Relaxed structures: I41/amd Sn(110) on Pnma Ni2Si(001)

7 cells of Sn(110) on 5 of Ni2Si(001), with [1-1-5] along [120]; the film is strained by +1.9% and −3.2% in the plane and +0.8% along its normal. The learned potential PET-MAD placed the film on the substrate, for up to three pairs of terminations. DFT then relaxed up to 6 Å on each side of the interface, with the rest of the substrate held and the rest of the film rigid, and the same atoms of each slab alone.

The interface (Ni80Si40Sn42), relaxed in r2SCAN+rVV10:
162
Lattice="-7.396 4.9128 0 -3.698 -9.8257 0 0 0 38.4" pbc="T T F"
Ni -10.171 -5.119 6.633
Ni -6.473 -5.119 6.633
Ni -2.775 -5.119 6.633
Ni -6.473 -0.206 6.633
Ni -2.775 -0.206 6.633
Si -4.623 -8.862 7.116
Si -8.322 -3.949 7.116
Si -4.623 -3.949 7.116
Si -8.322 0.964 7.116
Si -4.623 0.964 7.116
Ni -8.323 -6.548 7.495
Ni -4.625 -6.548 7.495
Ni -8.323 -1.635 7.495
Ni -4.625 -1.635 7.495
Ni -0.927 -1.635 7.495
Ni -10.171 -3.225 8.29
Ni -6.473 -3.225 8.29
Ni -2.775 -3.225 8.29
Ni -6.473 1.688 8.29
Ni -2.775 1.688 8.29
Si -6.472 -5.909 8.716
Si -2.774 -5.909 8.716
Si -6.472 -0.996 8.716
Si -2.774 -0.996 8.716
Si -6.472 3.917 8.716
Ni -8.323 -4.655 9.404
Ni -4.625 -4.655 9.404
Ni -8.323 0.258 9.404
Ni -4.625 0.258 9.404
Ni -0.927 0.258 9.404
Ni -4.624 -7.119 9.957
Ni -8.322 -2.206 9.957
Ni -4.624 -2.206 9.957
Ni -0.926 -2.206 9.957
Ni -4.624 2.707 9.957
Si -10.17 -3.437 10.595
Si -6.472 -3.437 10.595
Si -2.774 -3.437 10.595
Si -6.472 1.476 10.595
Si -2.774 1.476 10.595
Ni -6.473 -5.722 10.988
Ni -2.775 -5.722 10.988
Ni -6.473 -0.809 10.988
Ni -2.775 -0.809 10.988
Ni -6.473 4.104 10.988
Ni -4.622 -8.986 11.822
Ni -8.32 -4.073 11.822
Ni -4.622 -4.073 11.822
Ni -8.32 0.84 11.822
Ni -4.622 0.84 11.822
Si -8.32 -6.343 12.202
Si -4.622 -6.343 12.202
Si -8.32 -1.43 12.202
Si -4.622 -1.43 12.202
Si -0.924 -1.43 12.202
Ni -6.471 -7.58 12.848
Ni -10.169 -2.667 12.848
Ni -6.471 -2.667 12.848
Ni -2.773 -2.667 12.848
Ni -6.471 2.246 12.848
Ni -10.169 -5.123 13.456
Ni -6.471 -5.123 13.456
Ni -2.773 -5.123 13.456
Ni -6.471 -0.211 13.456
Ni -2.773 -0.21 13.456
Si -4.622 -8.799 14.103
Si -8.32 -3.886 14.103
Si -4.622 -3.886 14.103
Si -8.32 1.027 14.103
Si -4.622 1.026 14.103
Ni -8.322 -6.526 14.489
Ni -4.627 -6.517 14.48
Ni -8.325 -1.604 14.463
Ni -4.618 -1.607 14.468
Ni -0.926 -1.61 14.483
Ni -10.176 -3.282 15.313
Ni -6.47 -3.295 15.316
Ni -2.769 -3.296 15.324
Ni -6.472 1.628 15.325
Ni -2.775 1.626 15.32
Si -6.472 -5.931 15.712
Si -2.778 -5.921 15.7
Si -6.474 -1.019 15.687
Si -2.768 -1.022 15.715
Si -6.473 3.891 15.71
Ni -8.323 -4.708 16.333
Ni -4.621 0.215 16.34
Ni -4.623 -4.691 16.37
Ni -8.318 0.219 16.362
Ni -0.925 0.216 16.355
Ni -4.671 -7.157 16.943
Ni -8.334 -2.243 16.872
Ni -4.598 -2.25 16.893
Ni -0.906 -2.247 16.962
Ni -4.617 2.659 16.995
Si -10.216 -3.456 17.586
Si -2.765 -3.457 17.631
Si -6.442 -3.438 17.602
Si -6.461 1.416 17.609
Si -2.789 1.378 17.595
Ni -6.476 -5.672 18.005
Ni -2.819 -5.713 17.995
Ni -2.744 -0.858 18.035
Ni -6.463 -0.838 17.977
Ni -6.457 4.133 18.006
Ni -8.336 -3.994 18.754
Ni -4.64 -8.984 18.898
Ni -4.627 0.702 18.879
Ni -8.301 0.835 18.913
Ni -4.616 -4.062 18.95
Si -8.328 -1.519 19.042
Si -4.619 -1.652 19.099
Si -4.703 -6.417 19.161
Si -8.306 -6.262 19.171
Si -0.841 -1.478 19.174
Ni -6.541 -7.584 19.778
Ni -10.178 -2.575 19.796
Ni -6.536 -2.599 19.84
Ni -6.379 2.258 19.82
Ni -2.696 -2.612 19.893
Sn -2.643 -5.081 20.814
Sn -6.427 -0.172 20.865
Sn -3.015 -0.167 20.904
Sn -8.491 -3.884 21.269
Sn -4.46 -8.149 21.571
Sn -5.175 -3.736 21.617
Sn -8.107 2.426 21.8
Sn -4.619 2.982 21.793
Sn -5.763 -6.169 23.431
Sn -8.921 -0.24 23.642
Sn -4.929 0.531 23.617
Sn -10.607 -5.051 23.654
Sn -3.475 -2.366 23.651
Sn -7.529 -3.029 23.901
Sn -8.237 -5.486 25.541
Sn -4.037 -4.755 25.505
Sn -9.996 -2.628 25.546
Sn -1.482 -1.108 25.559
Sn -7.22 1.187 25.569
Sn -2.984 1.633 25.556
Sn -5.655 -1.661 25.669
Sn -4.621 -7.721 27.687
Sn -6.206 -4.913 27.687
Sn -1.979 -4.212 27.687
Sn -7.79 -2.106 27.687
Sn -3.564 -1.404 27.687
Sn -5.149 1.403 27.687
Sn -6.734 4.21 27.687
Sn -7.523 -6.666 29.791
Sn -3.297 -5.964 29.791
Sn -9.108 -3.858 29.791
Sn -4.882 -3.156 29.791
Sn -6.467 -0.349 29.791
Sn -2.24 0.353 29.791
Sn -8.051 2.458 29.791
Sn -3.826 -9.121 31.838
Sn -5.41 -6.314 31.838
Sn -6.995 -3.506 31.838
Sn -2.769 -2.804 31.838
Sn -8.58 -0.699 31.838
Sn -4.354 0.003 31.838
Sn -5.939 2.81 31.838

The strained slab of I41/amd Sn(110) alone (Sn42), relaxed in r2SCAN+rVV10:
42
Lattice="-7.396 4.9128 0 -3.698 -9.8257 0 0 0 24" pbc="T T F"
Sn -7.821 -7.074 6.741
Sn -3.593 -6.371 6.741
Sn -9.406 -4.268 6.742
Sn -5.176 -3.563 6.74
Sn -6.761 -0.755 6.738
Sn -2.539 -0.056 6.74
Sn -8.347 2.05 6.741
Sn -4.303 -8.791 8.748
Sn -5.887 -5.983 8.748
Sn -7.47 -3.176 8.746
Sn -3.244 -2.475 8.75
Sn -9.055 -0.37 8.748
Sn -4.83 0.333 8.75
Sn -6.415 3.14 8.751
Sn -8.423 -5.363 10.922
Sn -4.197 -4.663 10.922
Sn -10.008 -2.558 10.922
Sn -5.782 -1.855 10.922
Sn -1.555 -1.152 10.922
Sn -7.366 0.952 10.922
Sn -3.14 1.655 10.922
Sn -4.803 -7.428 13.017
Sn -6.388 -4.621 13.017
Sn -2.161 -3.919 13.017
Sn -7.972 -1.813 13.017
Sn -3.746 -1.112 13.017
Sn -5.331 1.696 13.017
Sn -6.916 4.503 13.017
Sn -7.705 -6.373 15.121
Sn -3.479 -5.671 15.121
Sn -9.29 -3.566 15.121
Sn -5.064 -2.864 15.121
Sn -0.837 -2.162 15.121
Sn -6.649 -0.057 15.121
Sn -2.422 0.645 15.121
Sn -4.008 -8.828 17.168
Sn -5.592 -6.021 17.168
Sn -7.177 -3.214 17.168
Sn -2.951 -2.512 17.168
Sn -8.762 -0.406 17.168
Sn -4.536 0.296 17.168
Sn -6.121 3.103 17.168

The interface (Ni80Si40Sn42), relaxed in r2SCAN+rVV10:
162
Lattice="-7.396 4.9128 0 -3.698 -9.8257 0 0 0 38.4" pbc="T T F"
Ni -10.169 -3.307 6.603
Ni -6.471 -3.307 6.603
Ni -2.773 -3.307 6.603
Ni -6.471 1.605 6.603
Ni -2.773 1.605 6.603
Si -6.471 -5.866 6.812
Si -2.773 -5.866 6.812
Si -6.471 -0.953 6.812
Si -2.773 -0.953 6.812
Si -6.471 3.96 6.812
Ni -8.322 -4.662 7.542
Ni -4.624 -4.662 7.542
Ni -8.322 0.251 7.542
Ni -4.624 0.251 7.542
Ni -0.926 0.251 7.542
Ni -4.623 -7.081 7.905
Ni -8.321 -2.168 7.905
Ni -4.623 -2.168 7.905
Ni -0.925 -2.168 7.905
Ni -4.623 2.745 7.905
Si -10.168 -3.379 8.771
Si -6.47 -3.379 8.771
Si -2.772 -3.379 8.771
Si -6.47 1.534 8.771
Si -2.772 1.534 8.771
Ni -6.472 -5.727 9.112
Ni -2.774 -5.727 9.112
Ni -6.472 -0.814 9.112
Ni -2.774 -0.814 9.112
Ni -6.472 4.099 9.112
Ni -4.621 -8.97 9.944
Ni -8.319 -4.057 9.944
Ni -4.621 -4.057 9.944
Ni -8.319 0.856 9.944
Ni -4.621 0.856 9.944
Si -8.319 -6.376 10.274
Si -4.621 -6.376 10.274
Si -8.319 -1.463 10.274
Si -4.621 -1.463 10.274
Si -0.923 -1.463 10.274
Ni -6.471 -7.572 10.996
Ni -10.169 -2.659 10.996
Ni -6.471 -2.66 10.996
Ni -2.773 -2.66 10.996
Ni -6.471 2.253 10.996
Ni -10.169 -5.123 11.559
Ni -6.471 -5.123 11.559
Ni -2.773 -5.123 11.559
Ni -6.471 -0.211 11.559
Ni -2.773 -0.21 11.559
Si -4.622 -8.799 12.205
Si -8.32 -3.886 12.205
Si -4.622 -3.886 12.205
Si -8.32 1.027 12.205
Si -4.622 1.026 12.205
Ni -8.32 -6.529 12.585
Ni -4.622 -6.529 12.585
Ni -8.32 -1.616 12.585
Ni -4.622 -1.616 12.585
Ni -0.924 -1.616 12.585
Ni -10.169 -3.296 13.422
Ni -6.472 -3.297 13.422
Ni -2.773 -3.296 13.422
Ni -6.472 1.616 13.422
Ni -2.773 1.616 13.422
Si -6.471 -5.939 13.802
Si -2.773 -5.939 13.802
Si -6.471 -1.027 13.802
Si -2.773 -1.026 13.802
Si -6.471 3.886 13.802
Ni -8.321 -4.706 14.441
Ni -4.623 -4.703 14.436
Ni -8.318 0.208 14.43
Ni -4.623 0.208 14.438
Ni -0.926 0.208 14.441
Ni -4.629 -7.166 15.041
Ni -8.314 -2.254 15.05
Ni -4.612 -2.251 15.061
Ni -0.919 -2.253 15.06
Ni -4.63 2.662 15.073
Si -10.168 -3.479 15.709
Si -6.468 -3.474 15.718
Si -2.767 -3.491 15.708
Si -6.47 1.403 15.699
Si -2.777 1.424 15.709
Ni -6.493 -5.756 16.084
Ni -2.765 -5.779 16.074
Ni -6.455 -0.882 16.088
Ni -2.775 -0.859 16.087
Ni -6.47 4.072 16.092
Ni -4.62 -8.977 16.916
Ni -8.317 -4.066 16.916
Ni -4.617 -4.079 16.898
Ni -8.317 0.795 16.892
Ni -4.624 0.816 16.918
Si -8.332 -6.362 17.344
Si -4.65 -6.374 17.256
Si -8.31 -1.495 17.31
Si -0.911 -1.451 17.301
Si -4.603 -1.467 17.359
Ni -6.507 -7.65 17.987
Ni -10.169 -2.711 17.997
Ni -6.431 -2.733 18.04
Ni -2.765 -2.743 17.994
Ni -6.487 2.183 17.956
Ni -2.857 -5.162 18.497
Ni -6.458 -0.253 18.492
Ni -2.68 -0.265 18.517
Ni -6.598 -5.185 18.589
Ni -10.066 -5.145 18.577
Si -4.523 -8.894 19.218
Si -4.705 -4.01 19.191
Si -8.297 -3.656 19.171
Si -4.579 0.826 19.213
Si -8.397 0.959 19.163
Ni -4.692 -6.662 19.464
Ni -0.87 -1.706 19.547
Ni -8.357 -1.431 19.588
Ni -4.725 3.034 19.62
Ni -4.488 -1.64 19.66
Sn -6.466 -7.336 21.061
Sn -2.956 -6.083 21.125
Sn -6.422 -0.843 21.134
Sn -6.621 2.15 21.107
Sn -2.5 -0.677 21.193
Sn -8.78 -4.89 21.404
Sn -4.35 -3.28 21.717
Sn -3.683 -9.341 23.325
Sn -6.681 -3.946 23.389
Sn -8.279 -1.238 23.516
Sn -5.129 -6.675 23.645
Sn -2.07 -3.352 23.598
Sn -4.298 -0.205 23.642
Sn -5.821 2.484 23.932
Sn -1.022 -1.373 25.526
Sn -7.875 -5.622 25.617
Sn -3.623 -4.983 25.583
Sn -9.567 -3.026 25.577
Sn -5.234 -2.322 25.577
Sn -2.644 1.306 25.624
Sn -6.849 0.351 25.672
Sn -4.221 -8.143 27.711
Sn -5.806 -5.335 27.711
Sn -7.391 -2.528 27.711
Sn -3.165 -1.826 27.711
Sn -8.976 0.279 27.711
Sn -4.75 0.981 27.711
Sn -6.335 3.788 27.711
Sn -7.124 -7.088 29.814
Sn -2.897 -6.386 29.814
Sn -8.709 -4.28 29.814
Sn -4.482 -3.579 29.814
Sn -6.067 -0.771 29.814
Sn -1.841 -0.069 29.814
Sn -7.652 2.036 29.814
Sn -5.011 -6.735 31.862
Sn -10.822 -4.63 31.862
Sn -6.596 -3.928 31.862
Sn -2.37 -3.226 31.862
Sn -8.181 -1.121 31.862
Sn -3.954 -0.419 31.862
Sn -5.539 2.388 31.862

The interface (Ni80Si40Sn42), relaxed in r2SCAN+rVV10:
162
Lattice="-7.396 4.9128 0 -3.698 -9.8257 0 0 0 38.4" pbc="T T F"
Ni -8.32 -4.799 6.58
Ni -4.622 -4.799 6.58
Ni -8.32 0.114 6.58
Ni -4.622 0.114 6.58
Ni -0.924 0.114 6.58
Ni -4.623 -7.218 7.038
Ni -8.321 -2.305 7.038
Ni -4.623 -2.305 7.038
Ni -0.925 -2.305 7.038
Ni -4.623 2.608 7.038
Si -10.17 -3.573 7.354
Si -6.472 -3.573 7.354
Si -2.774 -3.573 7.354
Si -6.472 1.34 7.354
Si -2.774 1.34 7.354
Ni -6.471 -5.821 7.898
Ni -2.774 -5.821 7.898
Ni -6.471 -0.908 7.898
Ni -2.774 -0.908 7.898
Ni -6.471 4.005 7.898
Ni -4.623 -9.05 8.832
Ni -8.321 -4.138 8.832
Ni -4.623 -4.137 8.832
Ni -8.321 0.775 8.832
Ni -4.623 0.775 8.832
Si -8.319 -6.402 9.144
Si -4.622 -6.402 9.144
Si -8.319 -1.49 9.144
Si -4.622 -1.49 9.144
Si -0.923 -1.49 9.144
Ni -6.471 -7.643 9.796
Ni -10.169 -2.73 9.796
Ni -6.471 -2.73 9.796
Ni -2.773 -2.73 9.796
Ni -6.471 2.183 9.796
Ni -10.171 -5.19 10.384
Ni -6.473 -5.19 10.384
Ni -2.775 -5.19 10.384
Ni -6.473 -0.277 10.384
Ni -2.775 -0.277 10.384
Si -4.622 -8.858 11.062
Si -8.32 -3.945 11.062
Si -4.622 -3.945 11.062
Si -8.32 0.967 11.062
Si -4.622 0.968 11.062
Ni -8.321 -6.569 11.425
Ni -4.623 -6.569 11.425
Ni -8.321 -1.656 11.425
Ni -4.623 -1.656 11.425
Ni -0.925 -1.656 11.425
Ni -10.169 -3.296 12.255
Ni -6.472 -3.297 12.255
Ni -2.773 -3.296 12.255
Ni -6.472 1.616 12.255
Ni -2.773 1.616 12.255
Si -6.471 -5.939 12.636
Si -2.773 -5.939 12.636
Si -6.471 -1.027 12.636
Si -2.773 -1.026 12.636
Si -6.471 3.886 12.636
Ni -8.32 -4.702 13.282
Ni -4.622 -4.702 13.282
Ni -8.32 0.21 13.282
Ni -4.622 0.21 13.282
Ni -0.924 0.21 13.282
Ni -4.622 -7.159 13.89
Ni -8.32 -2.246 13.89
Ni -4.622 -2.246 13.89
Ni -0.924 -2.246 13.89
Ni -4.623 2.667 13.89
Si -10.175 -3.486 14.531
Si -6.464 -3.485 14.538
Si -2.769 -3.495 14.542
Si -6.468 1.43 14.548
Si -2.777 1.435 14.545
Ni -6.464 -5.771 14.918
Ni -2.776 -5.771 14.914
Ni -6.469 -0.847 14.928
Ni -2.771 -0.844 14.918
Ni -6.465 4.056 14.913
Ni -4.623 -9.005 15.739
Ni -8.32 -4.095 15.708
Ni -4.622 -4.083 15.75
Ni -8.31 0.824 15.765
Ni -4.621 0.826 15.768
Si -8.319 -1.456 16.139
Si -4.625 -1.457 16.146
Si -0.918 -1.457 16.147
Si -8.315 -6.37 16.16
Si -4.615 -6.35 16.184
Ni -6.454 -7.601 16.804
Ni -10.175 -2.703 16.779
Ni -6.481 -2.696 16.796
Ni -2.776 -2.677 16.772
Ni -6.465 2.218 16.816
Ni -2.725 -5.126 17.345
Ni -10.206 -5.164 17.36
Ni -6.469 -5.165 17.365
Ni -6.429 -0.229 17.418
Ni -2.775 -0.217 17.375
Si -4.632 -8.816 18.023
Si -8.352 -3.977 17.951
Si -4.608 -4.028 18.052
Si -8.263 0.972 18.067
Si -4.595 0.994 18.076
Ni -8.379 -1.716 18.441
Ni -8.302 -6.56 18.472
Ni -4.492 -6.527 18.535
Ni -4.656 -1.76 18.468
Ni -0.941 -1.673 18.458
Ni -10.169 -3.423 19.277
Ni -6.568 -3.436 19.272
Ni -2.746 -3.271 19.262
Ni -2.723 1.652 19.326
Ni -6.404 1.614 19.367
Si -6.54 -1.058 19.509
Si -2.871 -0.871 19.512
Si -6.359 -5.735 19.575
Si -2.573 -5.514 19.604
Si -6.52 4.069 19.566
Sn -4.708 -3.027 21.003
Sn -8.437 -4.013 21.057
Sn -1.012 -2.373 21.106
Sn -4.551 2.675 21.139
Sn -4.075 -7.004 21.203
Sn -6.668 0.154 21.741
Sn -2.447 0.492 21.709
Sn -9.036 -0.873 23.254
Sn -3.834 -9.377 23.644
Sn -5.813 -6.247 23.605
Sn -2.93 -3.052 23.622
Sn -7.225 -3.556 23.695
Sn -4.467 -0.312 23.663
Sn -6.143 2.652 23.818
Sn -3.025 -7.227 25.567
Sn -1.864 -1.014 25.625
Sn -7.786 0.951 25.606
Sn -3.544 1.818 25.593
Sn -8.746 -5.123 25.687
Sn -4.542 -4.474 25.663
Sn -6.14 -1.668 25.682
Sn -5.082 -7.678 27.742
Sn -6.667 -4.871 27.742
Sn -2.441 -4.169 27.742
Sn -8.252 -2.063 27.742
Sn -4.026 -1.362 27.742
Sn -5.611 1.446 27.742
Sn -7.196 4.253 27.742
Sn -7.985 -6.623 29.846
Sn -3.759 -5.921 29.846
Sn -9.57 -3.816 29.846
Sn -5.343 -3.114 29.846
Sn -1.117 -2.412 29.846
Sn -6.928 -0.307 29.846
Sn -2.702 0.395 29.846
Sn -4.287 -9.078 31.893
Sn -5.872 -6.271 31.893
Sn -7.457 -3.464 31.893
Sn -3.231 -2.762 31.893
Sn -9.042 -0.656 31.893
Sn -4.816 0.046 31.893
Sn -6.4 2.853 31.893
